Relaxed structures from a DFT study of these cases, among others:
- the reaction Al* + F* + H2(g) → AlH* + HF(g) at a top Al atom (originally bonded to 5 F) on α-AlF3(01-12) at its fivefold site
- the reaction AlH* + 2 F* → Al vacancy + AlHF2(g) at a top Al atom (originally bonded to 5 F) on α-AlF3(01-12) at its fivefold site
- the reaction Al* + 3 F* → Al vacancy + AlF3(g) at a top Al atom (originally bonded to 5 F) on α-AlF3(01-12) at its fivefold site
- the reaction Al* + 3 F* + H2(g) → Al vacancy + AlHF2(g) + HF(g) at a top Al atom (originally bonded to 5 F) on α-AlF3(01-12) at its fivefold site
- the vacancy left by removing a top Al atom (originally bonded to 5 F) and 3 F on α-AlF3(01-12) at its fivefold site
- the etch reaction AlF3(s) + H2(g) → AlHF2(g) + HF(g) of bulk AlF3 (R-3c)
- gaseous AlHF2
- the reaction Al* + F* + SiH4(g) → AlH* + SiH3F(g) at a top Al atom (originally bonded to 5 F) on α-AlF3(01-12) at its fivefold site

They can include metastable forms and reference structures, such as a clean host or a free molecule. Learned potentials proposed many of the starting structures, and made any amorphous part.

A slab (Al48F143H), relaxed in r2SCAN+rVV10 with the first 56 atoms held:
192
Lattice="13.872 0 0 0.5614 13.8607 0 0 0 30" pbc="T T F"
F 6.68 0.451 6
F 13.616 0.451 6.001
F 3.353 3.916 6
F 10.285 3.914 6.001
F 6.958 7.379 6.001
F 13.898 7.383 6
F 3.633 10.847 6
F 10.57 10.849 6
F 1.965 0.369 7.363
F 8.901 0.369 7.363
F 3.991 1.794 7.396
F 10.927 1.794 7.397
F 5.574 3.834 7.363
F 12.509 3.834 7.362
F 0.663 5.26 7.395
F 7.6 5.259 7.396
F 2.246 7.3 7.363
F 9.181 7.299 7.362
F 4.272 8.725 7.396
F 11.207 8.725 7.395
F 5.854 10.765 7.363
F 12.791 10.765 7.363
F 0.944 12.19 7.396
F 7.88 12.19 7.396
Al 0.153 0.141 7.579
Al 7.089 0.141 7.579
Al 3.762 3.606 7.579
Al 10.697 3.606 7.58
Al 0.434 7.072 7.579
Al 7.37 7.071 7.579
Al 4.042 10.536 7.579
Al 10.978 10.537 7.579
Al 3.605 0.18 7.966
Al 10.541 0.18 7.967
Al 0.277 3.646 7.966
Al 7.214 3.645 7.967
Al 3.886 7.111 7.966
Al 10.822 7.111 7.965
Al 0.559 10.576 7.966
Al 7.494 10.576 7.966
F 6.93 1.913 8.076
F 13.866 1.913 8.076
F 2.002 3.298 8.083
F 8.938 3.297 8.086
F 3.603 5.378 8.076
F 10.539 5.378 8.075
F 5.611 6.763 8.085
F 12.546 6.763 8.082
F 7.211 8.843 8.075
F 14.147 8.843 8.077
F 2.283 10.227 8.084
F 9.219 10.228 8.083
F 3.883 12.308 8.076
F 10.819 12.308 8.077
F 5.891 13.693 8.084
F 12.827 13.693 8.084
F 4.135 3.341 9.428
F 11.073 3.34 9.425
F 0.813 6.804 9.423
F 7.747 6.804 9.424
F 4.421 10.269 9.424
F 11.357 10.268 9.422
F 1.095 13.736 9.424
F 8.028 13.735 9.424
F 3.296 0.602 9.617
F 10.23 0.604 9.615
F 6.905 4.065 9.618
F 13.842 4.071 9.614
F 3.576 7.531 9.617
F 10.51 7.534 9.614
F 7.184 10.996 9.616
F 14.12 11 9.615
F 5.459 0.596 10.882
F 12.397 0.597 10.876
F 0.672 2.016 10.885
F 7.606 2.014 10.886
F 2.128 4.06 10.901
F 9.068 4.063 10.891
F 4.274 5.478 10.889
F 11.214 5.48 10.878
F 5.739 7.524 10.884
F 12.676 7.53 10.875
F 0.951 8.946 10.878
F 7.885 8.943 10.885
F 2.413 10.992 10.879
F 9.348 10.991 10.879
F 4.559 12.41 10.885
F 11.495 12.408 10.874
Al 0.275 0.275 11.142
Al 7.212 0.274 11.143
Al 3.884 3.739 11.149
Al 10.817 3.74 11.146
Al 0.554 7.208 11.139
Al 7.492 7.204 11.143
Al 4.164 10.67 11.142
Al 11.1 10.671 11.14
Al 10.683 0.276 11.35
Al 0.41 3.745 11.348
Al 3.746 0.277 11.355
Al 7.355 3.742 11.357
Al 4.025 7.208 11.355
Al 10.963 7.208 11.351
Al 0.699 10.674 11.351
Al 7.635 10.673 11.353
F 3.496 2.041 11.618
F 10.431 2.038 11.615
F 5.601 3.418 11.615
F 12.535 3.414 11.6
F 7.103 5.505 11.616
F 14.035 5.508 11.612
F 2.27 6.885 11.612
F 9.209 6.884 11.611
F 3.776 8.971 11.615
F 10.712 8.972 11.612
F 5.881 10.348 11.612
F 12.817 10.349 11.61
F 7.385 12.436 11.615
F 14.321 12.437 11.614
F 2.553 13.815 11.612
F 9.49 13.811 11.609
F 6.906 0.735 12.88
F 13.842 0.739 12.88
F 3.583 4.199 12.89
F 10.547 4.205 12.883
F 7.187 7.666 12.879
F 14.122 7.676 12.876
F 3.859 11.133 12.878
F 10.795 11.137 12.876
F 4.135 0.009 13.075
F 0.751 3.47 13.081
F 7.745 3.468 13.075
F 4.411 6.931 13.074
F 11.359 6.94 13.066
F 1.09 10.397 13.067
F 8.027 10.402 13.072
F 11.644 13.848 13.061
F 2.118 0.626 14.426
F 9.066 0.615 14.392
F 4.248 2.139 14.436
F 11.235 2.119 14.377
F 0.893 5.598 14.389
F 7.875 5.6 14.416
F 2.397 7.531 14.435
F 9.341 7.545 14.419
F 4.542 9.064 14.405
F 11.48 9.071 14.396
F 6.012 11.013 14.419
F 12.948 11.018 14.423
F 1.225 12.53 14.395
F 8.152 12.532 14.426
Al 0.377 0.405 14.529
Al 7.323 0.409 14.528
Al 3.986 3.876 14.544
Al 10.995 3.868 14.534
H 12.644 4.045 14.472
F 5.735 4.074 14.45
Al 0.653 7.344 14.526
Al 7.598 7.335 14.528
Al 4.27 10.802 14.527
Al 11.204 10.807 14.525
Al 3.885 0.388 14.923
Al 10.828 0.391 14.901
Al 0.527 3.853 14.909
Al 7.527 3.85 14.922
Al 4.169 7.322 14.92
Al 11.105 7.328 14.914
Al 0.842 10.791 14.912
Al 7.776 10.783 14.919
F 5.689 0.102 15.1
F 12.627 0.073 15.102
F 0.244 2.054 15.138
F 7.221 2.052 15.136
F 2.336 3.577 15.098
F 9.339 3.559 15.08
F 3.868 5.522 15.145
F 10.849 5.526 15.128
F 5.968 7.018 15.096
F 12.904 7.039 15.106
F 0.544 8.992 15.131
F 7.477 8.982 15.127
F 2.642 10.484 15.096
F 9.577 10.485 15.099
F 4.148 12.449 15.127
F 11.081 12.452 15.13
F 3.592 0.797 16.506
F 10.528 0.828 16.475
F 0.178 4.298 16.469
F 7.252 4.273 16.503
F 3.88 7.752 16.497
F 10.804 7.761 16.489
F 0.555 11.218 16.491
F 7.48 11.198 16.499

A slab (Al48F143H), relaxed in r2SCAN+rVV10 with the first 56 atoms held:
192
Lattice="13.872 0 0 0.5614 13.8607 0 0 0 30" pbc="T T F"
F 6.68 0.451 6
F 13.616 0.451 6.001
F 3.353 3.916 6
F 10.285 3.914 6.001
F 6.958 7.379 6.001
F 13.898 7.383 6
F 3.633 10.847 6
F 10.57 10.849 6
F 1.965 0.369 7.363
F 8.901 0.369 7.363
F 3.991 1.794 7.396
F 10.927 1.794 7.397
F 5.574 3.834 7.363
F 12.509 3.834 7.362
F 0.663 5.26 7.395
F 7.6 5.259 7.396
F 2.246 7.3 7.363
F 9.181 7.299 7.362
F 4.272 8.725 7.396
F 11.207 8.725 7.395
F 5.854 10.765 7.363
F 12.791 10.765 7.363
F 0.944 12.19 7.396
F 7.88 12.19 7.396
Al 0.153 0.141 7.579
Al 7.089 0.141 7.579
Al 3.762 3.606 7.579
Al 10.697 3.606 7.58
Al 0.434 7.072 7.579
Al 7.37 7.071 7.579
Al 4.042 10.536 7.579
Al 10.978 10.537 7.579
Al 3.605 0.18 7.966
Al 10.541 0.18 7.967
Al 0.277 3.646 7.966
Al 7.214 3.645 7.967
Al 3.886 7.111 7.966
Al 10.822 7.111 7.965
Al 0.559 10.576 7.966
Al 7.494 10.576 7.966
F 6.93 1.913 8.076
F 13.866 1.913 8.076
F 2.002 3.298 8.083
F 8.938 3.297 8.086
F 3.603 5.378 8.076
F 10.539 5.378 8.075
F 5.611 6.763 8.085
F 12.546 6.763 8.082
F 7.211 8.843 8.075
F 14.147 8.843 8.077
F 2.283 10.227 8.084
F 9.219 10.228 8.083
F 3.883 12.308 8.076
F 10.819 12.308 8.077
F 5.891 13.693 8.084
F 12.827 13.693 8.084
F 4.141 3.339 9.418
F 0.813 6.809 9.423
F 7.744 6.812 9.425
F 4.421 10.277 9.426
F 11.355 10.252 9.414
F 1.103 13.728 9.422
F 8.024 13.734 9.429
F 11.045 3.359 9.483
F 3.305 0.6 9.621
F 10.19 0.636 9.585
F 6.931 4.07 9.62
F 13.848 4.062 9.616
F 3.572 7.541 9.614
F 10.512 7.514 9.621
F 7.181 11.007 9.615
F 14.115 11.003 9.615
F 12.396 0.579 10.839
F 11.486 12.395 10.795
F 5.47 0.604 10.928
F 0.684 1.999 10.884
F 7.611 2.01 10.888
F 2.136 4.065 10.862
F 4.275 5.489 10.879
F 5.733 7.541 10.877
F 12.671 7.528 10.87
F 0.944 8.953 10.884
F 7.879 8.955 10.88
F 2.408 11.003 10.879
F 9.344 10.997 10.88
F 4.558 12.419 10.889
F 9.077 4.053 10.981
F 11.209 5.469 10.962
Al 0.279 0.276 11.137
Al 7.221 0.279 11.149
Al 3.88 3.748 11.136
Al 0.547 7.204 11.142
Al 7.484 7.212 11.144
Al 4.16 10.678 11.142
Al 11.095 10.662 11.125
Al 10.679 0.263 11.247
Al 10.83 3.73 11.278
Al 0.696 10.677 11.349
Al 7.629 10.678 11.35
Al 3.744 0.286 11.36
Al 0.426 3.74 11.356
Al 7.352 3.75 11.363
Al 4.021 7.216 11.352
Al 10.958 7.201 11.362
F 3.489 2.045 11.615
F 10.446 1.98 11.638
F 5.592 3.418 11.585
F 12.568 3.376 11.607
F 7.089 5.518 11.613
F 14.044 5.505 11.614
F 2.268 6.895 11.61
F 9.197 6.902 11.617
F 3.77 8.984 11.614
F 10.706 8.981 11.605
F 5.878 10.362 11.618
F 12.81 10.365 11.614
F 7.386 12.443 11.624
F 14.315 12.443 11.613
F 2.549 13.815 11.63
F 9.507 13.788 11.594
F 7.021 0.739 12.915
F 13.784 0.722 12.893
F 3.585 4.211 12.871
F 7.167 7.695 12.877
F 14.117 7.69 12.871
F 3.851 11.147 12.879
F 10.796 11.169 12.873
F 10.607 4.082 13.021
F 11.637 13.686 12.951
F 4.14 0.01 13.078
F 0.869 3.441 13.051
F 7.663 3.466 13.075
F 4.407 6.955 13.072
F 11.362 6.98 13.066
F 1.085 10.436 13.076
F 8.026 10.411 13.073
F 11.146 1.959 14.301
F 12.731 4.097 14.312
F 2.114 0.643 14.398
F 4.271 2.142 14.413
F 5.709 4.106 14.439
F 0.969 5.626 14.351
F 7.85 5.635 14.415
F 2.395 7.597 14.427
F 9.322 7.616 14.399
F 4.538 9.094 14.417
F 11.505 9.083 14.364
F 6.008 11.05 14.429
F 12.938 11.066 14.407
F 8.189 12.553 14.38
Al 0.377 0.449 14.539
Al 3.974 3.889 14.527
Al 0.652 7.346 14.519
Al 7.59 7.366 14.525
Al 4.26 10.824 14.529
Al 11.212 10.786 14.511
F 1.176 12.573 14.458
Al 10.881 0.297 14.616
Al 7.308 0.41 14.585
F 9.121 0.574 14.808
Al 3.877 0.41 14.91
Al 11.005 3.819 14.881
Al 0.54 3.895 14.89
Al 7.489 3.882 14.914
Al 4.155 7.338 14.919
Al 11.094 7.322 14.904
Al 0.831 10.794 14.921
Al 7.774 10.803 14.903
F 9.213 3.522 15.013
F 5.679 0.064 15.108
F 2.354 3.549 15.082
F 3.842 5.542 15.124
F 10.751 5.597 15.086
F 12.909 7.028 15.103
F 5.957 7.058 15.1
F 0.517 9.008 15.115
F 7.463 9.021 15.143
F 2.626 10.515 15.106
F 9.593 10.525 15.099
F 4.127 12.469 15.129
F 12.566 0.113 15.167
F 7.165 2.045 15.15
F 0.241 2.064 15.158
F 11.121 12.486 15.177
H 11.356 3.357 16.35
F 3.576 0.814 16.492
F 7.171 4.28 16.498
F 0.345 4.363 16.469
F 3.867 7.765 16.498
F 10.817 7.861 16.456
F 0.504 11.213 16.497
F 7.523 11.285 16.475

A slab (Al48F143H), relaxed in r2SCAN+rVV10 with the first 56 atoms held:
192
Lattice="13.872 0 0 0.5614 13.8607 0 0 0 30" pbc="T T F"
F 6.68 0.451 6
F 13.616 0.451 6.001
F 3.353 3.916 6
F 10.285 3.914 6.001
F 6.958 7.379 6.001
F 13.898 7.383 6
F 3.633 10.847 6
F 10.57 10.849 6
F 1.965 0.369 7.363
F 8.901 0.369 7.363
F 3.991 1.794 7.396
F 10.927 1.794 7.397
F 5.574 3.834 7.363
F 12.509 3.834 7.362
F 0.663 5.26 7.395
F 7.6 5.259 7.396
F 2.246 7.3 7.363
F 9.181 7.299 7.362
F 4.272 8.725 7.396
F 11.207 8.725 7.395
F 5.854 10.765 7.363
F 12.791 10.765 7.363
F 0.944 12.19 7.396
F 7.88 12.19 7.396
Al 0.153 0.141 7.579
Al 7.089 0.141 7.579
Al 3.762 3.606 7.579
Al 10.697 3.606 7.58
Al 0.434 7.072 7.579
Al 7.37 7.071 7.579
Al 4.042 10.536 7.579
Al 10.978 10.537 7.579
Al 3.605 0.18 7.966
Al 10.541 0.18 7.967
Al 0.277 3.646 7.966
Al 7.214 3.645 7.967
Al 3.886 7.111 7.966
Al 10.822 7.111 7.965
Al 0.559 10.576 7.966
Al 7.494 10.576 7.966
F 6.93 1.913 8.076
F 13.866 1.913 8.076
F 2.002 3.298 8.083
F 8.938 3.297 8.086
F 3.603 5.378 8.076
F 10.539 5.378 8.075
F 5.611 6.763 8.085
F 12.546 6.763 8.082
F 7.211 8.843 8.075
F 14.147 8.843 8.077
F 2.283 10.227 8.084
F 9.219 10.228 8.083
F 3.883 12.308 8.076
F 10.819 12.308 8.077
F 5.891 13.693 8.084
F 12.827 13.693 8.084
F 4.136 3.339 9.422
F 11.068 3.365 9.438
F 0.81 6.807 9.428
F 7.747 6.813 9.429
F 4.422 10.269 9.424
F 11.349 10.263 9.433
F 1.098 13.728 9.42
F 8.027 13.733 9.421
F 3.3 0.606 9.616
F 10.206 0.597 9.597
F 6.902 4.078 9.612
F 13.844 4.065 9.617
F 3.576 7.534 9.617
F 10.519 7.521 9.625
F 7.189 11.001 9.618
F 14.12 10.995 9.619
F 5.466 0.607 10.886
F 12.397 0.586 10.863
F 0.678 2.006 10.875
F 7.603 2.02 10.869
F 2.128 4.056 10.879
F 9.063 4.078 10.904
F 4.273 5.483 10.883
F 11.216 5.482 10.93
F 5.738 7.535 10.89
F 12.674 7.525 10.894
F 0.948 8.945 10.9
F 7.885 8.954 10.891
F 2.41 10.991 10.88
F 9.35 10.998 10.902
F 4.562 12.411 10.876
F 11.491 12.398 10.852
Al 0.28 0.274 11.133
Al 7.214 0.282 11.137
Al 3.877 3.742 11.138
Al 0.552 7.2 11.148
Al 7.491 7.213 11.149
Al 4.163 10.672 11.139
Al 10.815 3.742 11.186
Al 11.1 10.667 11.159
Al 3.752 0.279 11.348
Al 10.675 0.267 11.297
Al 7.349 3.753 11.344
Al 0.416 3.733 11.358
Al 4.025 7.21 11.356
Al 10.961 7.208 11.376
Al 0.698 10.674 11.359
Al 7.634 10.682 11.357
F 10.409 2.02 11.541
F 3.495 2.039 11.619
F 5.591 3.422 11.598
F 12.545 3.396 11.605
F 7.093 5.517 11.615
F 14.044 5.497 11.62
F 2.271 6.886 11.615
F 9.205 6.894 11.625
F 3.776 8.975 11.617
F 10.712 8.975 11.631
F 5.881 10.356 11.617
F 12.818 10.355 11.622
F 7.377 12.447 11.617
F 14.324 12.441 11.619
F 2.56 13.808 11.607
F 9.487 13.805 11.598
F 13.84 0.743 12.875
F 6.96 0.758 12.888
F 10.548 4.144 12.926
F 3.559 4.21 12.873
F 7.189 7.689 12.888
F 14.116 7.661 12.885
F 3.845 11.141 12.874
F 10.811 11.143 12.913
F 11.597 13.782 13.003
F 0.813 3.433 13.077
F 7.706 3.463 13.053
F 4.41 6.937 13.079
F 11.353 6.968 13.106
F 1.083 10.427 13.086
F 8.037 10.421 13.08
F 4.747 13.858 13.056
H 11.025 2.051 13.75
F 2.154 0.589 14.299
F 4.262 2.144 14.408
F 5.707 4.111 14.373
F 0.857 5.566 14.379
F 7.826 5.61 14.392
F 2.38 7.499 14.443
F 4.514 9.069 14.404
F 6 11.007 14.394
F 12.945 11.05 14.443
F 8.143 12.574 14.378
Al 0.419 0.421 14.515
F 12.66 3.752 14.482
Al 3.977 3.885 14.519
Al 0.636 7.313 14.533
Al 7.595 7.352 14.537
F 9.341 7.494 14.459
Al 4.255 10.806 14.521
F 1.185 12.549 14.494
Al 7.291 0.434 14.552
Al 10.907 3.548 14.608
F 11.412 9.116 14.594
Al 11.205 10.888 14.588
Al 10.886 0.649 14.695
F 9.062 0.659 14.689
Al 3.881 0.392 14.887
Al 0.553 3.819 14.939
Al 7.452 3.878 14.887
Al 4.157 7.324 14.925
Al 0.825 10.771 14.941
Al 7.763 10.824 14.907
F 12.603 0.226 15.042
F 9.2 3.499 15.039
Al 11.085 7.187 14.961
F 5.67 0.087 15.12
F 7.11 2.075 15.123
F 2.364 3.578 15.107
F 10.883 5.336 15.097
F 3.876 5.526 15.148
F 12.894 7.015 15.133
F 5.965 7.066 15.117
F 0.534 8.973 15.119
F 7.523 9.013 15.134
F 2.629 10.498 15.109
F 4.146 12.451 15.121
F 0.406 2.003 15.235
F 9.567 10.646 15.16
F 11.156 12.624 15.171
F 10.992 2.003 15.912
F 3.513 0.809 16.453
F 0.28 4.301 16.503
F 7.147 4.287 16.471
F 3.865 7.763 16.5
F 0.526 11.158 16.53
F 7.422 11.279 16.471
F 10.769 7.518 16.555

A slab (Al48F143H), relaxed in r2SCAN+rVV10 with the first 56 atoms held:
192
Lattice="13.872 0 0 0.5614 13.8607 0 0 0 30" pbc="T T F"
F 6.68 0.451 6
F 13.616 0.451 6.001
F 3.353 3.916 6
F 10.285 3.914 6.001
F 6.958 7.379 6.001
F 13.898 7.383 6
F 3.633 10.847 6
F 10.57 10.849 6
F 1.965 0.369 7.363
F 8.901 0.369 7.363
F 3.991 1.794 7.396
F 10.927 1.794 7.397
F 5.574 3.834 7.363
F 12.509 3.834 7.362
F 0.663 5.26 7.395
F 7.6 5.259 7.396
F 2.246 7.3 7.363
F 9.181 7.299 7.362
F 4.272 8.725 7.396
F 11.207 8.725 7.395
F 5.854 10.765 7.363
F 12.791 10.765 7.363
F 0.944 12.19 7.396
F 7.88 12.19 7.396
Al 0.153 0.141 7.579
Al 7.089 0.141 7.579
Al 3.762 3.606 7.579
Al 10.697 3.606 7.58
Al 0.434 7.072 7.579
Al 7.37 7.071 7.579
Al 4.042 10.536 7.579
Al 10.978 10.537 7.579
Al 3.605 0.18 7.966
Al 10.541 0.18 7.967
Al 0.277 3.646 7.966
Al 7.214 3.645 7.967
Al 3.886 7.111 7.966
Al 10.822 7.111 7.965
Al 0.559 10.576 7.966
Al 7.494 10.576 7.966
F 6.93 1.913 8.076
F 13.866 1.913 8.076
F 2.002 3.298 8.083
F 8.938 3.297 8.086
F 3.603 5.378 8.076
F 10.539 5.378 8.075
F 5.611 6.763 8.085
F 12.546 6.763 8.082
F 7.211 8.843 8.075
F 14.147 8.843 8.077
F 2.283 10.227 8.084
F 9.219 10.228 8.083
F 3.883 12.308 8.076
F 10.819 12.308 8.077
F 5.891 13.693 8.084
F 12.827 13.693 8.084
F 0.811 6.809 9.431
F 7.747 6.81 9.432
F 4.414 10.272 9.42
F 11.35 10.272 9.42
F 1.087 13.723 9.419
F 8.024 13.723 9.418
F 4.142 3.367 9.466
F 11.077 3.371 9.476
F 3.286 0.603 9.613
F 10.223 0.602 9.615
F 6.894 4.113 9.591
F 13.828 4.111 9.59
F 3.576 7.513 9.62
F 10.513 7.509 9.621
F 7.174 10.99 9.618
F 14.11 10.991 9.618
F 0.68 2.013 10.816
F 7.615 2.014 10.816
F 5.453 0.598 10.872
F 12.389 0.596 10.876
F 2.158 4.08 10.876
F 9.096 4.082 10.888
F 5.74 7.525 10.88
F 12.676 7.524 10.88
F 0.93 8.943 10.927
F 7.865 8.944 10.928
F 2.39 10.997 10.874
F 9.326 10.998 10.876
F 4.542 12.413 10.868
F 11.477 12.413 10.869
F 4.289 5.48 10.967
F 11.226 5.479 10.978
Al 0.265 0.281 11.131
Al 7.202 0.282 11.131
Al 4.145 10.68 11.134
Al 11.081 10.68 11.135
Al 3.902 3.74 11.244
Al 0.549 7.2 11.152
Al 7.485 7.201 11.153
Al 0.438 3.742 11.259
Al 7.374 3.743 11.26
Al 10.839 3.741 11.265
Al 3.736 0.279 11.35
Al 10.671 0.279 11.353
Al 4.022 7.218 11.359
Al 10.958 7.217 11.361
Al 0.68 10.683 11.358
Al 7.615 10.684 11.358
F 3.488 2.03 11.619
F 10.424 2.027 11.624
F 5.648 3.397 11.608
F 12.59 3.395 11.617
F 7.119 5.489 11.623
F 14.059 5.487 11.623
F 2.265 6.892 11.618
F 9.2 6.894 11.62
F 3.759 8.984 11.59
F 10.694 8.985 11.589
F 5.861 10.364 11.614
F 12.798 10.363 11.614
F 14.307 12.449 11.622
F 7.369 12.45 11.62
F 2.537 13.82 11.61
F 9.471 13.82 11.612
F 6.892 0.795 12.87
F 13.826 0.797 12.869
F 0.945 3.436 12.949
F 7.872 3.434 12.948
F 7.151 7.59 12.915
F 14.088 7.587 12.913
F 3.826 11.143 12.868
F 10.764 11.141 12.87
F 3.646 4.12 13.006
F 10.6 4.113 13.027
F 4.422 7.025 13.068
F 11.355 7.032 13.072
F 1.062 10.413 13.079
F 7.997 10.414 13.079
F 4.685 13.833 13.059
F 11.61 13.825 13.064
F 4.242 2.107 14.318
F 11.177 2.095 14.319
F 5.869 4.182 14.276
F 12.83 4.168 14.349
F 2.078 0.678 14.384
F 9.004 0.678 14.427
F 2.334 7.581 14.359
F 9.265 7.579 14.375
F 4.499 9.111 14.437
F 11.437 9.111 14.443
F 5.978 11.05 14.409
F 12.917 11.05 14.408
F 1.19 12.568 14.388
F 8.116 12.571 14.386
Al 0.353 0.441 14.518
Al 7.277 0.444 14.523
Al 4.231 10.846 14.524
Al 11.169 10.846 14.526
Al 0.635 3.812 14.618
Al 7.537 3.816 14.613
Al 0.612 7.381 14.58
Al 7.542 7.384 14.583
Al 4.096 3.841 14.825
F 0.904 5.6 14.77
F 7.812 5.602 14.771
Al 3.861 0.44 14.897
Al 10.801 0.437 14.904
Al 11.022 3.827 14.891
Al 4.101 7.354 14.898
Al 11.039 7.353 14.902
Al 0.805 10.832 14.913
Al 7.739 10.835 14.912
F 3.806 5.603 15.006
F 10.738 5.608 15.011
F 5.673 0.136 15.125
F 12.621 0.137 15.119
F 0.239 2.143 15.141
F 7.133 2.15 15.127
F 12.858 7.077 15.147
F 2.601 10.533 15.103
F 9.536 10.536 15.101
F 4.115 12.49 15.111
F 11.055 12.488 15.121
F 2.268 3.587 15.168
F 9.161 3.586 15.166
F 5.913 7.087 15.15
F 0.504 9.029 15.156
F 7.437 9.033 15.157
F 4.662 3.609 16.377
H 11.481 3.595 16.38
F 3.498 0.797 16.475
F 10.477 0.796 16.49
F 3.742 7.77 16.47
F 10.699 7.772 16.478
F 0.503 11.266 16.488
F 7.44 11.27 16.487
